Relaxed point defects in Rb2AlCu3S4 (Ibam)

Each is one defect in a periodic cell, named by the atoms that it adds and removes. Nearby atoms may have rearranged, and its site needn't be the most stable one. Unless it was free, the lattice is the bulk crystal's, which may come from another functional.

One S vacancy (Al6Cu18Rb12S23, charge +2), relaxed in r2SCAN+rVV10:
59
Lattice="0 10.906 0 8.2281 5.453 -6.7393 -8.2281 5.453 -6.7393" pbc="T T T"
S -1.135 9.707 -11.493
S -1.458 15.021 -11.505
S 1.467 17.683 -11.507
Cu -2.751 10.898 -10.154
Cu -2.849 13.513 -10.162
Cu -0.005 16.416 -10.182
Al 2.716 16.359 -10.165
Cu 2.796 19.125 -10.18
Cu -2.74 8.313 -10.107
Al -2.72 16.355 -10.132
Cu -0.04 18.944 -10.145
Cu 2.759 10.739 -9.859
Al -0.073 10.765 -9.896
Cu 3.059 13.676 -9.867
Cu -0.245 13.935 -9.901
S -4.172 9.616 -8.792
S 4.179 12.147 -8.76
S -1.253 12.247 -8.797
S 1.469 14.965 -8.841
S -3.983 15.051 -8.783
S 3.966 17.638 -8.781
S -1.446 17.682 -8.792
S 1.282 9.51 -8.726
Rb -4.169 6.879 -6.794
Rb 6.698 6.88 -6.802
Rb -6.957 9.533 -6.795
Rb -4.016 12.328 -6.752
Rb 6.948 12.315 -6.778
Rb -6.734 14.916 -6.813
Rb 1.27 6.806 -6.723
Rb -1.466 9.507 -6.697
Rb 4.015 9.477 -6.695
Rb 1.467 12.319 -6.702
Rb -1.293 14.968 -6.687
Rb 4.225 14.95 -6.721
S -4.247 9.562 -4.753
S 1.481 4.119 -4.712
S -4.118 4.229 -4.729
S -1.476 6.774 -4.731
S 4.006 6.751 -4.748
S 1.262 9.626 -4.712
S -1.298 12.239 -4.699
S 4.254 12.241 -4.716
Cu 0.01 2.861 -3.358
Cu 0.002 5.449 -3.384
Al 2.742 5.449 -3.388
Al -2.735 5.459 -3.409
Cu 0.03 8.045 -3.379
Cu 2.719 8.322 -3.395
Cu -2.622 8.366 -3.439
Cu -2.759 10.913 -3.367
Al -0.006 10.928 -3.356
Cu 2.746 10.912 -3.36
Cu -2.784 13.512 -3.366
Cu 2.737 13.476 -3.367
S -1.508 4.14 -2.054
S 1.485 6.761 -2.044
S -1.273 9.601 -2.019
S 1.27 12.228 -1.984

One S vacancy (Al6Cu18Rb12S23, charge -2), relaxed in r2SCAN+rVV10:
59
Lattice="0 10.906 0 8.2281 5.453 -6.7393 -8.2281 5.453 -6.7393" pbc="T T T"
S -1.667 15.226 -11.498
S -1.043 9.801 -11.426
S 1.504 17.647 -11.415
Cu 2.039 13.147 -10.869
Cu -0.214 13.776 -10.57
Al 0.392 11.447 -10.368
Cu -2.577 8.436 -10.16
Cu -2.638 10.937 -10.092
Cu 2.729 10.979 -10.101
Al 2.668 16.221 -10.079
Cu -0.054 16.372 -10.091
Al -2.827 16.475 -10.079
Cu 0.061 19.047 -10.073
Cu 2.78 8.387 -10.02
Cu -2.728 13.512 -10.03
S -4.193 9.592 -8.772
S 4.016 17.554 -8.786
S -1.509 17.733 -8.763
S -1.239 12.244 -8.738
S 4.36 12.154 -8.652
S 1.343 15.041 -8.747
S -4.022 15.081 -8.723
S 1.327 9.485 -8.634
Rb 1.509 12.298 -6.859
Rb -6.997 9.549 -6.781
Rb -1.418 9.512 -6.785
Rb -1.268 14.936 -6.751
Rb -4.196 6.814 -6.693
Rb 1.271 6.817 -6.733
Rb 6.714 6.895 -6.725
Rb 4.003 9.485 -6.746
Rb -3.999 12.235 -6.689
Rb 7.007 12.4 -6.666
Rb 4.224 14.951 -6.741
Rb -6.663 14.986 -6.606
S -3.922 4.057 -4.666
S 1.476 4.142 -4.698
S -1.464 6.745 -4.704
S 4.019 6.771 -4.693
S 1.304 9.6 -4.681
S -1.237 12.131 -4.705
S 4.154 12.368 -4.664
S -4.37 9.349 -4.638
Cu -0.004 2.818 -3.362
Cu 0.003 5.441 -3.373
Al 2.771 5.451 -3.36
Cu 0.008 8.015 -3.364
Cu -2.762 10.813 -3.351
Cu -2.734 13.401 -3.367
Al -2.729 5.431 -3.323
Cu -2.76 8.286 -3.301
Cu 2.781 8.331 -3.345
Al 0.021 10.869 -3.327
Cu 2.741 10.937 -3.31
Cu 2.65 13.512 -3.294
S -1.431 4.085 -2.022
S 1.506 6.774 -2.014
S -1.231 9.551 -1.999
S 1.242 12.196 -1.938

One S vacancy (Al6Cu18Rb12S23, charge +1, atomic moments summing to 0.6 μB), loosely relaxed in r2SCAN+rVV10:
59
Lattice="0 10.906 0 8.2281 5.453 -6.7393 -8.2281 5.453 -6.7393" pbc="T T T"
S -1.416 14.989 -11.458
S 1.472 17.677 -11.466
S -1.127 9.732 -11.442
Cu -2.682 8.344 -10.146
Cu 2.736 8.321 -10.098
Cu -2.71 10.9 -10.119
Al 0.148 11.055 -10.076
Cu -2.767 13.482 -10.108
Al -2.701 16.336 -10.12
Al 2.723 16.345 -10.14
Cu -0.004 16.372 -10.129
Cu -0.009 18.992 -10.101
Cu 2.644 10.914 -10.048
Cu 2.653 13.439 -10.04
Cu 0.001 13.702 -10.028
S -4.183 9.594 -8.798
S -1.268 12.238 -8.75
S 4.166 12.21 -8.811
S -3.986 15.049 -8.775
S 1.462 15.006 -8.795
S 3.979 17.646 -8.778
S -1.448 17.683 -8.786
S 1.277 9.577 -8.734
Rb -4.183 6.864 -6.78
Rb 6.713 6.868 -6.781
Rb -6.955 9.517 -6.776
Rb -6.747 14.932 -6.776
Rb 1.273 6.841 -6.727
Rb -1.463 9.511 -6.74
Rb 4.023 9.5 -6.723
Rb -4.026 12.304 -6.735
Rb 1.47 12.313 -6.699
Rb 6.956 12.322 -6.743
Rb 4.232 14.949 -6.723
Rb -1.285 14.958 -6.713
S 1.483 4.122 -4.71
S -4.09 4.198 -4.721
S -1.478 6.774 -4.728
S 4.012 6.766 -4.727
S -4.288 9.506 -4.715
S 1.264 9.616 -4.704
S -1.301 12.223 -4.696
S 4.273 12.223 -4.712
Cu -0.004 2.864 -3.358
Al -2.752 5.465 -3.404
Cu -0.003 5.45 -3.382
Al 2.753 5.451 -3.384
Cu 0.009 8.037 -3.368
Cu -2.737 8.331 -3.373
Cu 2.74 8.319 -3.383
Cu -2.774 10.893 -3.372
Al -0.012 10.913 -3.359
Cu 2.754 10.909 -3.358
Cu -2.799 13.512 -3.371
Cu 2.75 13.473 -3.367
S -1.511 4.147 -2.046
S 1.485 6.757 -2.034
S -1.279 9.586 -2.027
S 1.262 12.223 -1.997

One S vacancy (Al6Cu18Rb12S23, charge -1, atomic moments summing to 0.5 μB), relaxed in r2SCAN+rVV10:
59
Lattice="0 10.906 0 8.2281 5.453 -6.7393 -8.2281 5.453 -6.7393" pbc="T T T"
S -1.58 15.137 -11.48
S -1.055 9.802 -11.433
S 1.499 17.657 -11.431
Cu 2.103 13.167 -10.628
Cu -0.186 13.756 -10.257
Cu -2.583 8.42 -10.161
Al 0.365 11.334 -10.249
Cu -2.649 10.928 -10.105
Cu 2.772 10.929 -10.136
Al 2.692 16.256 -10.097
Al -2.78 16.427 -10.096
Cu -0.029 16.389 -10.1
Cu 0.047 19.037 -10.111
Cu 2.746 8.355 -10.041
Cu -2.76 13.494 -10.044
S -4.19 9.584 -8.787
S 1.379 14.988 -8.8
S 3.991 17.593 -8.777
S -1.481 17.72 -8.777
S 1.283 9.607 -8.726
S -1.267 12.241 -8.71
S 4.286 12.183 -8.734
S -4.012 15.076 -8.743
Rb 1.27 6.852 -6.761
Rb -1.441 9.508 -6.771
Rb 4.001 9.509 -6.752
Rb 1.494 12.315 -6.785
Rb -4.189 6.827 -6.713
Rb 6.734 6.897 -6.71
Rb -6.992 9.508 -6.734
Rb -4.012 12.249 -6.698
Rb 6.978 12.365 -6.697
Rb -1.271 14.946 -6.739
Rb -6.688 14.962 -6.669
Rb 4.231 14.953 -6.74
S -3.95 4.083 -4.687
S 1.48 4.14 -4.709
S -1.459 6.754 -4.714
S 4.015 6.771 -4.707
S -4.358 9.39 -4.664
S 1.291 9.604 -4.693
S -1.259 12.158 -4.697
S 4.204 12.319 -4.684
Cu 0.002 2.837 -3.358
Cu 0.006 5.442 -3.375
Al 2.77 5.449 -3.367
Cu 0.012 8.019 -3.362
Cu 2.765 8.326 -3.36
Cu -2.744 13.435 -3.363
Al -2.724 5.443 -3.346
Cu -2.755 8.311 -3.343
Cu -2.764 10.851 -3.333
Al 0.01 10.881 -3.337
Cu 2.75 10.928 -3.333
Cu 2.682 13.496 -3.327
S -1.45 4.104 -2.021
S 1.5 6.761 -2.015
S -1.251 9.562 -2.01
S 1.251 12.203 -1.961

One Rb vacancy (Al6Cu18Rb11S24, charge -1), relaxed in r2SCAN+rVV10:
59
Lattice="0 10.906 0 8.2281 5.453 -6.7393 -8.2281 5.453 -6.7393" pbc="T T T"
S -1.236 9.594 -11.47
S 1.267 12.228 -11.41
S -1.482 15.04 -11.407
S 1.482 17.676 -11.42
Cu -2.721 8.325 -10.125
Cu 2.745 8.326 -10.1
Cu -2.731 10.904 -10.127
Al 0 10.906 -10.095
Cu 2.746 10.907 -10.098
Cu -2.757 13.481 -10.093
Cu 2.75 13.492 -10.059
Cu 0.019 13.79 -10.09
Al -2.755 16.357 -10.092
Cu 0.003 16.362 -10.081
Al 2.739 16.35 -10.096
Cu -0.011 18.941 -10.099
S -4.221 9.586 -8.807
S 4.018 17.672 -8.752
S 1.257 9.593 -8.739
S -1.277 12.208 -8.743
S 4.247 12.209 -8.744
S -4.036 15.052 -8.75
S 1.484 15.051 -8.723
S -1.505 17.677 -8.741
Rb 1.269 6.851 -6.747
Rb -4.379 6.994 -6.746
Rb 6.91 6.995 -6.745
Rb -1.503 9.494 -6.746
Rb 4.046 9.492 -6.745
Rb 7.105 12.149 -6.744
Rb -4.12 12.22 -6.746
Rb 1.476 12.325 -6.747
Rb -1.32 14.948 -6.747
Rb -6.759 14.962 -6.745
Rb 4.292 14.955 -6.745
S 1.483 4.145 -4.766
S -1.508 6.772 -4.75
S 1.257 9.592 -4.752
S -4.035 4.148 -4.741
S 4.019 6.766 -4.738
S -4.222 9.586 -4.682
S -1.279 12.209 -4.746
S 4.248 12.21 -4.745
Cu 0.015 2.879 -3.404
Al 2.739 5.443 -3.392
Al -2.755 5.451 -3.397
Cu 0 5.453 -3.414
Cu -0.016 8.029 -3.39
Cu -2.722 8.325 -3.36
Cu 2.737 8.326 -3.391
Cu -2.733 10.903 -3.362
Al -0.001 10.907 -3.394
Cu 2.748 10.908 -3.394
Cu -2.76 13.483 -3.395
Cu 2.751 13.493 -3.431
S -1.481 4.134 -2.084
S 1.479 6.768 -2.071
S 1.268 12.229 -2.08
S -1.237 9.593 -2.02

One Al vacancy (Al5Cu18Rb12S24, charge -3), relaxed in r2SCAN+rVV10:
59
Lattice="0 10.906 0 8.2281 5.453 -6.7393 -8.2281 5.453 -6.7393" pbc="T T T"
S 1.403 12.393 -11.695
S -1.397 20.324 -11.691
S -1.496 15.023 -11.392
S 1.497 17.694 -11.391
Cu 2.719 8.512 -10.152
Cu -2.706 13.302 -10.155
Cu 0.035 8.623 -10.134
Cu -1.324 10.888 -10.096
Cu 1.334 10.914 -10.105
Cu -0.024 13.171 -10.128
Al -2.784 16.353 -10.109
Cu 0.001 16.361 -10.103
Al 2.784 16.364 -10.104
Cu -2.679 8.511 -10.04
Cu 2.682 13.305 -10.045
S 1.506 15.034 -8.817
S -1.506 17.683 -8.818
S -4.271 9.55 -8.747
S 4.269 12.266 -8.748
S -4.083 15.086 -8.747
S 4.083 17.634 -8.748
S 1.404 9.424 -8.524
S -1.403 12.385 -8.522
Rb 1.258 6.777 -6.75
Rb -4.167 6.879 -6.753
Rb -1.452 9.533 -6.801
Rb 1.451 12.285 -6.804
Rb 4.158 14.934 -6.756
Rb -1.256 15.026 -6.756
Rb 6.776 6.823 -6.678
Rb 4.073 9.482 -6.724
Rb -6.971 9.571 -6.724
Rb 6.967 12.228 -6.732
Rb -4.067 12.332 -6.727
Rb -6.773 14.993 -6.68
S -3.955 4.105 -4.737
S 1.484 4.149 -4.712
S -1.486 6.757 -4.711
S 3.958 6.804 -4.733
S 1.227 9.579 -4.721
S -4.148 9.651 -4.736
S -1.227 12.237 -4.723
S 4.147 12.165 -4.734
Cu 0.002 2.887 -3.366
Al 2.82 5.45 -3.372
Al -2.821 5.457 -3.368
Cu -0.001 5.453 -3.371
Cu -0.003 8.019 -3.366
Cu -2.766 8.331 -3.376
Cu 2.75 8.327 -3.379
Cu -2.697 10.909 -3.368
Al 0 10.909 -3.37
Cu 2.698 10.906 -3.365
Cu -2.755 13.487 -3.38
Cu 2.763 13.484 -3.374
S -1.486 4.152 -2.028
S 1.486 6.752 -2.029
S -1.229 9.579 -2.022
S 1.228 12.235 -2.02

One Al vacancy (Al5Cu18Rb12S24, charge -2, atomic moments summing to 0.9 μB), relaxed in r2SCAN+rVV10:
59
Lattice="0 10.906 0 8.2281 5.453 -6.7393 -8.2281 5.453 -6.7393" pbc="T T T"
S 1.374 12.395 -11.68
S -1.37 20.322 -11.679
S -1.468 14.983 -11.364
S 1.47 17.735 -11.365
Cu 0.064 8.552 -10.167
Cu -0.059 13.25 -10.164
Cu -2.688 8.537 -10.066
Cu 2.766 8.556 -10.115
Cu -1.349 10.877 -10.088
Cu 1.353 10.931 -10.092
Cu -2.76 13.261 -10.116
Cu 2.689 13.275 -10.064
Al -2.768 16.347 -10.097
Cu 0.001 16.361 -10.101
Al 2.768 16.372 -10.096
S -4.253 9.553 -8.752
S 4.254 12.259 -8.751
S 1.494 15.014 -8.825
S -1.495 17.704 -8.825
S -4.061 15.072 -8.748
S 4.061 17.647 -8.749
S 1.382 9.418 -8.546
S -1.382 12.392 -8.544
Rb -4.161 6.878 -6.76
Rb -1.461 9.526 -6.768
Rb 1.461 12.287 -6.768
Rb 4.161 14.936 -6.76
Rb 1.252 6.776 -6.735
Rb 6.758 6.822 -6.716
Rb 4.079 9.481 -6.711
Rb -6.967 9.586 -6.744
Rb 6.966 12.223 -6.746
Rb -4.077 12.331 -6.712
Rb -6.756 14.989 -6.716
Rb -1.25 15.033 -6.737
S -3.959 4.117 -4.744
S 1.488 4.14 -4.709
S -1.488 6.767 -4.709
S 3.963 6.789 -4.741
S 1.238 9.578 -4.719
S -4.183 9.654 -4.732
S -1.238 12.234 -4.72
S 4.183 12.16 -4.733
Cu -0.002 2.889 -3.364
Al 2.816 5.445 -3.372
Al -2.816 5.461 -3.372
Cu -0.001 5.453 -3.37
Cu 0.002 8.018 -3.364
Cu -2.78 8.331 -3.382
Cu 2.756 8.32 -3.378
Cu -2.711 10.907 -3.368
Al 0 10.907 -3.372
Cu 2.713 10.906 -3.367
Cu -2.757 13.492 -3.378
Cu 2.779 13.482 -3.382
S -1.491 4.155 -2.029
S 1.491 6.75 -2.029
S -1.242 9.58 -2.028
S 1.241 12.233 -2.028

One interstitial S atom (Al6Cu18Rb12S25, charge -2), loosely relaxed in r2SCAN+rVV10:
61
Lattice="0 10.906 0 8.2281 5.453 -6.7393 -8.2281 5.453 -6.7393" pbc="T T T"
S 1.468 16.765 -11.759
S -1.713 9.906 -11.513
S 1.318 12.233 -11.444
S -1.566 14.96 -11.443
S 1.141 19.632 -11.248
Al 0.159 10.566 -10.293
Cu -0.014 16.105 -10.165
Al 2.77 16.166 -10.176
Cu -2.715 8.397 -10.106
Cu 2.789 13.475 -10.063
Cu 0.036 13.607 -10.055
Al -2.758 16.335 -10.15
Cu 2.868 10.973 -9.954
Cu -2.699 13.459 -10.002
Cu -0.21 18.563 -10.009
Cu -2.918 11.015 -9.937
Cu 2.703 8.418 -9.678
S 3.94 17.649 -8.852
S -1.221 12.131 -8.789
S -4.022 15.063 -8.787
S -4.309 9.621 -8.701
S 4.387 12.32 -8.698
S 1.492 14.976 -8.707
S -1.584 17.621 -8.697
S 1.411 9.934 -8.401
Rb -6.668 15.278 -7.155
Rb -7.045 9.164 -6.955
Rb 1.278 6.918 -6.809
Rb -1.45 9.558 -6.803
Rb -1.281 14.918 -6.794
Rb 4.149 15.013 -6.785
Rb -4.194 6.884 -6.702
Rb 6.691 6.926 -6.744
Rb 4.097 9.574 -6.722
Rb 1.469 12.474 -6.651
Rb -4.17 12.381 -6.625
Rb 7.116 12.49 -6.593
S 1.233 9.654 -4.762
S -1.326 12.289 -4.771
S 4.269 12.25 -4.757
S 1.486 4.205 -4.717
S -3.882 4.295 -4.699
S -1.333 6.819 -4.744
S 3.889 6.896 -4.713
S -4.009 9.45 -4.672
Cu -0.099 2.942 -3.452
Al -0.045 10.964 -3.472
Cu 2.789 10.955 -3.495
Al 2.724 5.53 -3.353
Al -2.645 5.565 -3.37
Cu 0.062 8.11 -3.35
Cu 2.687 8.406 -3.406
Cu -2.727 10.961 -3.403
Cu -2.84 13.564 -3.376
Cu 2.864 13.573 -3.45
Cu 0.033 5.491 -3.345
Cu -2.537 8.326 -3.314
S 1.271 12.299 -2.247
S -1.465 4.182 -2.015
S 1.461 6.819 -1.989
S -1.225 9.718 -2.006

One interstitial S atom (Al6Cu18Rb12S25, charge -1, atomic moments summing to 0.8 μB), loosely relaxed in r2SCAN+rVV10:
61
Lattice="0 10.906 0 8.2281 5.453 -6.7393 -8.2281 5.453 -6.7393" pbc="T T T"
S 1.278 17.022 -11.65
S -1.51 9.723 -11.515
S 1.274 12.253 -11.478
S -1.562 14.948 -11.422
S 1.559 19.815 -11.14
Cu -0.019 18.537 -10.313
Al 0.16 10.636 -10.204
Cu 2.819 10.804 -10.163
Al 2.696 16.234 -10.158
Cu -2.682 8.332 -10.138
Cu -2.852 10.929 -10.068
Cu 2.754 13.41 -10.116
Cu 0.01 13.603 -10.058
Al -2.746 16.352 -10.133
Cu -2.743 13.423 -10.03
Cu -0.078 16.073 -10.035
Cu 2.696 8.4 -9.324
S -1.237 12.106 -8.809
S 4.296 12.276 -8.785
S -4.008 15.081 -8.765
S 3.963 17.61 -8.809
S -1.457 17.686 -8.793
S -4.26 9.614 -8.73
S 1.507 14.967 -8.713
S 1.377 9.972 -8.316
Rb -6.816 15.177 -7.181
Rb -6.968 9.268 -6.89
Rb -1.481 9.562 -6.766
Rb 6.975 12.397 -6.758
Rb -1.231 14.939 -6.82
Rb 4.178 14.983 -6.758
Rb -4.184 6.875 -6.745
Rb 1.256 6.892 -6.733
Rb 6.718 6.887 -6.729
Rb 4.108 9.59 -6.649
Rb -4.169 12.413 -6.632
Rb 1.461 12.512 -6.606
S -3.729 4.305 -4.768
S -4.187 9.539 -4.757
S -1.322 12.305 -4.762
S 1.47 4.209 -4.7
S 3.931 6.837 -4.729
S -1.35 6.883 -4.739
S 1.258 9.666 -4.713
S 4.252 12.255 -4.733
Cu -2.776 10.961 -3.504
Cu -0.092 2.949 -3.415
Al 2.742 5.506 -3.351
Al -2.605 5.571 -3.378
Cu 0.047 8.122 -3.351
Cu -2.706 8.35 -3.404
Cu 2.739 8.372 -3.394
Al -0.055 10.982 -3.449
Cu 2.777 10.962 -3.432
Cu 2.817 13.564 -3.405
Cu 0.02 5.515 -3.348
Cu -2.872 13.57 -3.343
S 1.242 12.308 -2.171
S -1.321 9.698 -2.074
S -1.457 4.191 -1.991
S 1.478 6.81 -1.997

One interstitial Rb atom (Al6Cu18Rb13S24, charge +1), loosely relaxed in r2SCAN+rVV10:
61
Lattice="0 10.906 0 8.2281 5.453 -6.7393 -8.2281 5.453 -6.7393" pbc="T T T"
S -1.272 9.585 -11.475
S 1.253 12.219 -11.541
S 1.49 17.658 -11.461
S -1.428 15.048 -11.394
Cu 2.759 8.311 -10.156
Al -0.024 10.947 -10.194
Cu 2.767 10.928 -10.174
Cu 2.743 13.476 -10.245
Al 2.767 16.303 -10.176
Cu -2.713 8.371 -10.068
Cu -2.726 13.497 -10.054
Cu 0.011 13.715 -10.124
Al -2.744 16.358 -10.083
Cu 0.034 16.351 -10.094
Cu 0.018 18.929 -10.113
Cu -2.707 10.877 -10.04
S 1.249 9.66 -8.881
S 4.232 12.298 -8.858
S 4.073 17.598 -8.87
S -1.241 12.199 -8.756
S 1.533 14.947 -8.84
S -1.495 17.683 -8.78
S -4.198 9.572 -8.681
S -4.008 15.041 -8.746
Rb 0.629 6.029 -6.745
Rb -4.193 6.847 -6.741
Rb 6.73 6.857 -6.742
Rb 2.596 8.168 -6.737
Rb -6.964 9.499 -6.74
Rb -1.42 9.499 -6.741
Rb 4.669 10.164 -6.743
Rb -4.055 12.271 -6.743
Rb 1.49 12.301 -6.742
Rb 7.093 12.416 -6.742
Rb -1.503 14.681 -6.74
Rb 4.232 14.943 -6.741
Rb -6.727 14.956 -6.741
S -4.196 9.573 -4.801
S -4.008 4.136 -4.737
S -1.494 6.778 -4.704
S -1.243 12.2 -4.726
S 1.533 4.041 -4.643
S 4.074 6.693 -4.609
S 1.249 9.661 -4.603
S 4.23 12.298 -4.625
Cu 0.011 2.809 -3.359
Cu 0.033 5.444 -3.391
Al -2.743 5.452 -3.401
Cu 0.017 8.023 -3.37
Cu -2.713 8.371 -3.413
Cu -2.706 10.877 -3.44
Cu -2.729 13.498 -3.426
Al 2.766 5.397 -3.305
Cu 2.75 8.314 -3.321
Al -0.025 10.949 -3.287
Cu 2.768 10.93 -3.307
Cu 2.741 13.477 -3.239
S -1.43 4.142 -2.088
S 1.488 6.751 -2.021
S -1.273 9.585 -2.005
S 1.252 12.22 -1.94

One interstitial Cu atom (Al6Cu19Rb12S24, charge +1), loosely relaxed in r2SCAN+rVV10:
61
Lattice="0 10.906 0 8.2281 5.453 -6.7393 -8.2281 5.453 -6.7393" pbc="T T T"
S 1.132 12.289 -11.558
S -1.257 9.602 -11.526
S -1.433 15.033 -11.466
S 1.532 17.709 -11.508
Cu -0.018 18.916 -10.287
Cu -2.728 8.325 -10.173
Cu 2.746 8.514 -10.153
Cu -2.728 10.905 -10.153
Cu 2.746 13.299 -10.151
Al -0.038 10.908 -10.15
Cu -2.739 13.483 -10.113
Al -2.714 16.358 -10.147
Cu 0.064 16.367 -10.148
Al 2.744 16.361 -10.148
Cu -0.035 13.82 -10.01
Cu 2.751 10.896 -8.98
S -4.21 9.598 -8.826
S -1.258 12.211 -8.776
S -3.997 15.05 -8.81
S 1.533 15.007 -8.797
S -1.429 17.686 -8.836
S 3.957 17.714 -8.796
S 1.133 9.527 -8.743
S 4.357 12.284 -8.742
Rb -4.129 6.937 -6.961
Rb -6.838 14.867 -6.959
Rb 1.274 6.835 -6.761
Rb 6.716 6.839 -6.818
Rb -6.955 9.525 -6.808
Rb -4.015 12.29 -6.809
Rb -1.231 14.972 -6.822
Rb 4.217 14.984 -6.758
Rb -1.502 9.517 -6.749
Rb 6.998 12.294 -6.749
Rb 4.106 9.415 -6.607
Rb 1.383 12.385 -6.617
S -3.875 4.07 -4.821
S -1.484 6.757 -4.784
S -4.272 9.557 -4.766
S 1.251 9.598 -4.756
S 4.239 12.213 -4.755
S 1.465 4.147 -4.742
S 4.023 6.758 -4.743
S -1.309 12.231 -4.729
Cu -5.484 5.454 -4.587
Cu -2.721 8.35 -3.548
Cu 0 2.874 -3.375
Al -2.703 5.451 -3.412
Cu -0.014 5.453 -3.415
Al 2.744 5.454 -3.415
Cu -0.011 8.033 -3.435
Cu 2.744 8.32 -3.422
Cu -2.803 10.898 -3.407
Al -0.025 10.905 -3.413
Cu 2.745 10.906 -3.416
Cu 2.742 13.492 -3.423
Cu -2.7 13.442 -3.27
S 1.468 6.759 -2.086
S -1.31 9.579 -2.096
S 1.255 12.213 -2.072
S -1.483 4.147 -2.039

One interstitial Al atom (Al7Cu18Rb12S24, charge +3), relaxed in r2SCAN+rVV10:
61
Lattice="0 10.906 0 8.2281 5.453 -6.7393 -8.2281 5.453 -6.7393" pbc="T T T"
S -0.478 9.515 -11.559
S -1.46 15.085 -11.513
S 1.268 12.404 -11.417
S 1.44 17.595 -11.377
Al 1.647 8.808 -10.685
Cu -2.737 13.574 -10.184
Al -2.792 16.294 -10.166
Cu -0.775 18.807 -10.16
Cu 2.723 13.665 -10.056
Cu -0.073 13.856 -10.101
Al 0.039 11.121 -10.048
Cu 2.691 11.174 -9.995
Al 2.73 16.273 -9.996
Cu -0.072 16.382 -10.028
Cu 4.055 18.981 -10.045
Cu -3.167 8.085 -9.822
Cu -2.912 11.091 -9.818
S -4.286 9.644 -8.752
S -4.036 15.009 -8.821
S 1.305 9.722 -8.68
S -1.316 12.247 -8.738
S 4.205 12.301 -8.71
S 1.369 15.056 -8.684
S 3.97 17.476 -8.556
S -1.633 17.553 -8.647
Rb -6.729 15.014 -7.276
Rb -1.545 9.411 -6.788
Rb -4.11 12.307 -6.772
Rb 6.969 12.31 -6.839
Rb 6.818 6.843 -6.721
Rb -4.373 6.895 -6.749
Rb 1.209 6.872 -6.734
Rb 4.028 9.481 -6.7
Rb -6.967 9.553 -6.736
Rb 1.47 12.361 -6.713
Rb -1.356 14.897 -6.697
Rb 4.313 14.9 -6.651
S -1.311 11.995 -4.967
S 1.493 4.208 -4.834
S -1.652 6.71 -4.782
S 4.095 6.718 -4.761
S 1.266 9.536 -4.779
S 4.23 12.205 -4.774
S -4.47 4.196 -4.742
S -4.263 9.631 -4.72
Al 2.72 5.477 -3.45
Cu -0.044 5.617 -3.526
Cu 2.78 8.27 -3.484
Al -0.033 10.875 -3.49
Cu 2.724 10.867 -3.478
Cu 2.672 13.427 -3.549
Al -2.876 5.525 -3.354
Cu -0.092 8.108 -3.444
Cu -2.773 8.382 -3.415
Cu -2.815 11.039 -3.396
Cu -1.824 13.358 -3.409
Cu 0.381 3.228 -3.146
S 1.206 12.251 -2.15
S -1.566 4.159 -2.107
S 1.424 6.765 -2.127
S -1.315 9.62 -2.097

One interstitial Al atom (Al7Cu18Rb12S24, charge +2, atomic moments summing to 0.5 μB), relaxed in r2SCAN+rVV10:
61
Lattice="0 10.906 0 8.2281 5.453 -6.7393 -8.2281 5.453 -6.7393" pbc="T T T"
S 1.212 12.26 -11.463
S -1.503 15.059 -11.467
S -1.314 9.583 -11.445
S 1.36 17.594 -11.351
Al 1.919 8.818 -10.758
Cu -0.415 18.742 -10.246
Cu -2.864 8.358 -10.125
Cu -2.804 10.928 -10.099
Al -0.08 10.958 -10.142
Cu -2.771 13.506 -10.118
Cu 2.66 13.617 -10.12
Cu -0.09 13.734 -10.114
Al -2.811 16.324 -10.122
Cu 2.71 11.15 -10.038
Al 2.651 16.251 -9.999
Cu -0.133 16.248 -9.943
S -4.291 9.619 -8.768
S 1.247 9.647 -8.764
S -4.069 15.032 -8.773
S -1.319 12.202 -8.747
S 4.205 12.284 -8.737
S 1.362 14.976 -8.681
S -1.608 17.621 -8.701
S 3.885 17.472 -8.568
Rb -6.898 15.069 -7.12
Rb -4.321 6.893 -6.774
Rb -1.56 9.437 -6.815
Rb -4.116 12.309 -6.817
Rb 6.935 12.348 -6.782
Rb 1.166 6.882 -6.733
Rb 6.735 6.855 -6.722
Rb -6.986 9.526 -6.705
Rb 4 9.499 -6.715
Rb 1.455 12.325 -6.714
Rb -1.336 14.927 -6.729
Rb 4.215 14.905 -6.683
S -1.333 12.017 -4.934
S 1.5 4.257 -4.821
S -1.576 6.793 -4.756
S 1.247 9.567 -4.776
S 4.212 12.193 -4.763
S -4.116 4.231 -4.704
S 4.016 6.792 -4.748
S -4.308 9.638 -4.719
Cu -0.026 5.585 -3.468
Al -0.038 10.883 -3.469
Al 2.73 5.512 -3.405
Cu -0.077 8.109 -3.419
Cu 2.728 8.319 -3.434
Cu -2.809 8.419 -3.421
Cu 2.719 10.891 -3.439
Cu -2.834 11.099 -3.381
Cu -1.714 13.456 -3.412
Cu 2.875 13.461 -3.397
Al -2.755 5.554 -3.326
Cu -4.057 13.482 -3.325
Cu 0.531 3.187 -3.15
S 1.422 6.796 -2.069
S -1.352 9.645 -2.097
S 1.216 12.234 -2.121
S -1.474 4.197 -2.029
